Relaxed structures: Zn(0001) on HfO2(210) (polar orthorhombic hafnia structure)

The metal film is strained to fit the substrate, and the learned potential PET-MAD placed it. DFT then relaxed the substrate's upper half and the film's two nearest planes, with the rest of the film rigid.

The strained film alone (80 Zn atoms), relaxed in r2SCAN+rVV10:
80
Lattice="0 5.0449 0 -22.6341 0 0 0 0 29.4316" pbc="T T F"
Zn -0.791 4.329 16.436
Zn -21.159 0.546 16.525
Zn -16.637 0.543 16.506
Zn -12.112 0.543 16.532
Zn -7.583 0.544 16.529
Zn -3.058 0.546 16.519
Zn -18.9 1.801 16.516
Zn -14.37 1.803 16.484
Zn -9.846 1.803 16.54
Zn -5.318 1.804 16.496
Zn -0.794 1.806 16.532
Zn -16.64 3.065 16.515
Zn -12.107 3.066 16.517
Zn -7.582 3.066 16.474
Zn -3.056 3.065 16.478
Zn -18.897 4.324 16.487
Zn -14.375 4.325 16.521
Zn -9.847 4.328 16.523
Zn -5.318 4.327 16.521
Zn -21.16 3.066 16.556
Zn -18.136 0.541 18.893
Zn -13.611 0.548 18.887
Zn -9.078 0.542 18.903
Zn -4.552 0.541 18.896
Zn -0.032 0.538 18.89
Zn -20.402 1.803 18.904
Zn -15.869 1.804 18.892
Zn -11.344 1.806 18.901
Zn -6.815 1.806 18.89
Zn -2.292 1.803 18.899
Zn -18.135 3.065 18.891
Zn -13.61 3.066 18.895
Zn -9.075 3.065 18.891
Zn -4.551 3.065 18.889
Zn -0.033 3.069 18.888
Zn -20.398 4.326 18.89
Zn -15.873 4.328 18.896
Zn -11.345 4.328 18.899
Zn -6.816 4.323 18.887
Zn -2.284 4.324 18.874
Zn -21.151 0.543 21.23
Zn -16.624 0.543 21.23
Zn -12.098 0.543 21.23
Zn -7.571 0.543 21.23
Zn -3.044 0.543 21.23
Zn -18.888 1.804 21.23
Zn -14.361 1.804 21.23
Zn -9.834 1.804 21.23
Zn -5.307 1.804 21.23
Zn -0.781 1.804 21.23
Zn -21.151 3.065 21.23
Zn -16.624 3.065 21.23
Zn -12.098 3.065 21.23
Zn -7.571 3.065 21.23
Zn -3.044 3.065 21.23
Zn -18.888 4.326 21.23
Zn -14.361 4.326 21.23
Zn -9.834 4.326 21.23
Zn -5.307 4.326 21.23
Zn -0.781 4.326 21.23
Zn -18.133 0.543 23.601
Zn -13.606 0.543 23.601
Zn -9.08 0.543 23.601
Zn -4.553 0.543 23.601
Zn -0.026 0.543 23.601
Zn -20.397 1.804 23.601
Zn -15.87 1.804 23.601
Zn -11.343 1.804 23.601
Zn -6.816 1.804 23.601
Zn -2.289 1.804 23.601
Zn -18.133 3.065 23.601
Zn -13.606 3.065 23.601
Zn -9.08 3.065 23.601
Zn -4.553 3.065 23.601
Zn -0.026 3.065 23.601
Zn -20.397 4.326 23.601
Zn -15.87 4.326 23.601
Zn -11.343 4.326 23.601
Zn -6.816 4.326 23.601
Zn -2.289 4.326 23.601

The substrate's slab alone (32 Hf and 64 O atoms), relaxed in r2SCAN+rVV10:
96
Lattice="0 5.0449 0 -22.6341 0 0 0 0 29.4316" pbc="T T F"
O -12.435 0.884 5.507
O -1.118 0.884 5.507
O -18.234 1.157 5.5
O -6.917 1.157 5.5
Hf -16.693 0.134 6.146
Hf -5.376 0.134 6.146
O -15.107 1.349 6.277
O -3.789 1.349 6.277
Hf -22.422 2.067 6.303
Hf -11.105 2.067 6.303
O -20.806 0.938 6.467
O -9.489 0.938 6.467
O -14.992 3.916 6.505
O -3.675 3.916 6.505
O -20.796 3.449 6.583
O -9.479 3.449 6.583
Hf -19.159 2.287 6.874
Hf -7.842 2.287 6.874
O -17.449 3.438 6.861
O -6.132 3.438 6.861
Hf -13.508 0.112 7.008
Hf -2.191 0.112 7.008
O -12.268 3.43 7.223
O -0.951 3.43 7.223
Hf -15.618 2.605 7.928
Hf -4.301 2.605 7.928
O -16.953 0.897 7.959
O -5.636 0.897 7.959
O -11.587 0.979 8.012
O -0.269 0.979 8.012
Hf -21.048 4.888 8.193
Hf -9.731 4.888 8.193
O -19.462 1.214 8.583
O -8.145 1.214 8.583
O -14.121 1.268 8.686
O -2.804 1.268 8.686
O -19.382 3.75 8.79
O -8.065 3.75 8.79
O -14.081 3.77 8.994
O -2.764 3.77 8.994
Hf -12.394 2.526 9.221
Hf -1.077 2.526 9.221
O -21.829 3.243 9.258
O -10.512 3.243 9.258
Hf -17.895 0.004 9.523
Hf -6.578 0.004 9.523
O -16.786 3.215 9.529
O -5.469 3.215 9.529
O -21.295 0.719 10.227
O -9.978 0.719 10.227
Hf -20.141 2.461 10.269
Hf -8.824 2.461 10.269
Hf -14.255 0.076 10.544
Hf -2.938 0.076 10.544
O -16.172 0.732 10.54
O -4.855 0.732 10.54
O -12.593 1.29 10.828
O -1.276 1.29 10.828
O -18.631 1.208 11.026
O -7.314 1.208 11.026
O -12.571 3.833 11.115
O -1.254 3.833 11.115
O -18.556 3.716 11.227
O -7.239 3.716 11.227
Hf -16.948 2.382 11.606
Hf -5.631 2.382 11.606
O -21.064 3.425 11.828
O -9.746 3.425 11.828
O -15.096 3.546 11.771
O -3.779 3.546 11.771
Hf -22.388 0.096 11.896
Hf -11.071 0.096 11.896
O -14.431 0.966 12.556
O -3.114 0.966 12.556
Hf -13.189 2.673 12.795
Hf -1.872 2.673 12.795
O -20.567 0.923 12.906
O -9.25 0.923 12.906
Hf -18.841 4.81 12.918
Hf -7.524 4.81 12.918
O -17.217 0.946 13.217
O -5.9 0.946 13.217
O -11.709 1.417 13.306
O -0.392 1.417 13.306
O -17.191 3.48 13.33
O -5.874 3.48 13.33
O -11.574 3.894 13.53
O -0.257 3.894 13.53
Hf -15.583 4.628 13.467
Hf -4.266 4.628 13.467
Hf -21.313 2.667 13.642
Hf -9.996 2.667 13.642
O -14.25 3.461 14.286
O -2.933 3.461 14.286
O -19.778 3.691 14.293
O -8.461 3.691 14.293

The strained film alone (80 Zn atoms), relaxed in r2SCAN+rVV10:
80
Lattice="0 5.0449 0 -22.6341 0 0 0 0 29.4316" pbc="T T F"
Zn -21.208 0.691 16.642
Zn -16.681 0.691 16.642
Zn -12.154 0.691 16.642
Zn -7.627 0.691 16.642
Zn -3.1 0.691 16.642
Zn -18.944 1.952 16.642
Zn -14.417 1.952 16.642
Zn -9.89 1.952 16.642
Zn -5.364 1.952 16.642
Zn -0.837 1.952 16.642
Zn -21.208 3.213 16.642
Zn -16.681 3.213 16.642
Zn -12.154 3.213 16.642
Zn -7.627 3.213 16.642
Zn -3.1 3.213 16.642
Zn -18.944 4.475 16.642
Zn -14.417 4.475 16.642
Zn -9.89 4.475 16.642
Zn -5.364 4.475 16.642
Zn -0.837 4.475 16.642
Zn -18.179 0.692 19.014
Zn -13.652 0.692 19.014
Zn -9.125 0.692 19.014
Zn -4.599 0.692 19.014
Zn -0.072 0.692 19.014
Zn -20.442 1.953 19.014
Zn -15.916 1.953 19.014
Zn -11.389 1.953 19.014
Zn -6.862 1.953 19.014
Zn -2.335 1.953 19.014
Zn -18.179 3.214 19.014
Zn -13.652 3.214 19.014
Zn -9.125 3.214 19.014
Zn -4.599 3.214 19.014
Zn -0.072 3.214 19.014
Zn -20.442 4.475 19.014
Zn -15.916 4.475 19.014
Zn -11.389 4.475 19.014
Zn -6.862 4.475 19.014
Zn -2.335 4.475 19.014
Zn -21.196 0.691 21.341
Zn -16.669 0.691 21.341
Zn -12.142 0.691 21.341
Zn -7.615 0.691 21.341
Zn -3.088 0.691 21.341
Zn -18.932 1.952 21.341
Zn -14.405 1.952 21.341
Zn -9.879 1.952 21.341
Zn -5.352 1.952 21.341
Zn -0.825 1.952 21.341
Zn -21.196 3.213 21.341
Zn -16.669 3.213 21.341
Zn -12.142 3.213 21.341
Zn -7.615 3.213 21.341
Zn -3.088 3.213 21.341
Zn -18.932 4.475 21.341
Zn -14.405 4.475 21.341
Zn -9.879 4.475 21.341
Zn -5.352 4.475 21.341
Zn -0.825 4.475 21.341
Zn -18.178 0.691 23.711
Zn -13.651 0.691 23.711
Zn -9.124 0.691 23.711
Zn -4.597 0.691 23.711
Zn -0.071 0.691 23.711
Zn -20.441 1.952 23.711
Zn -15.915 1.952 23.711
Zn -11.388 1.952 23.711
Zn -6.861 1.952 23.711
Zn -2.334 1.952 23.711
Zn -18.178 3.213 23.711
Zn -13.651 3.213 23.711
Zn -9.124 3.213 23.711
Zn -4.597 3.213 23.711
Zn -0.071 3.213 23.711
Zn -20.441 4.475 23.711
Zn -15.915 4.475 23.711
Zn -11.388 4.475 23.711
Zn -6.861 4.475 23.711
Zn -2.334 4.475 23.711
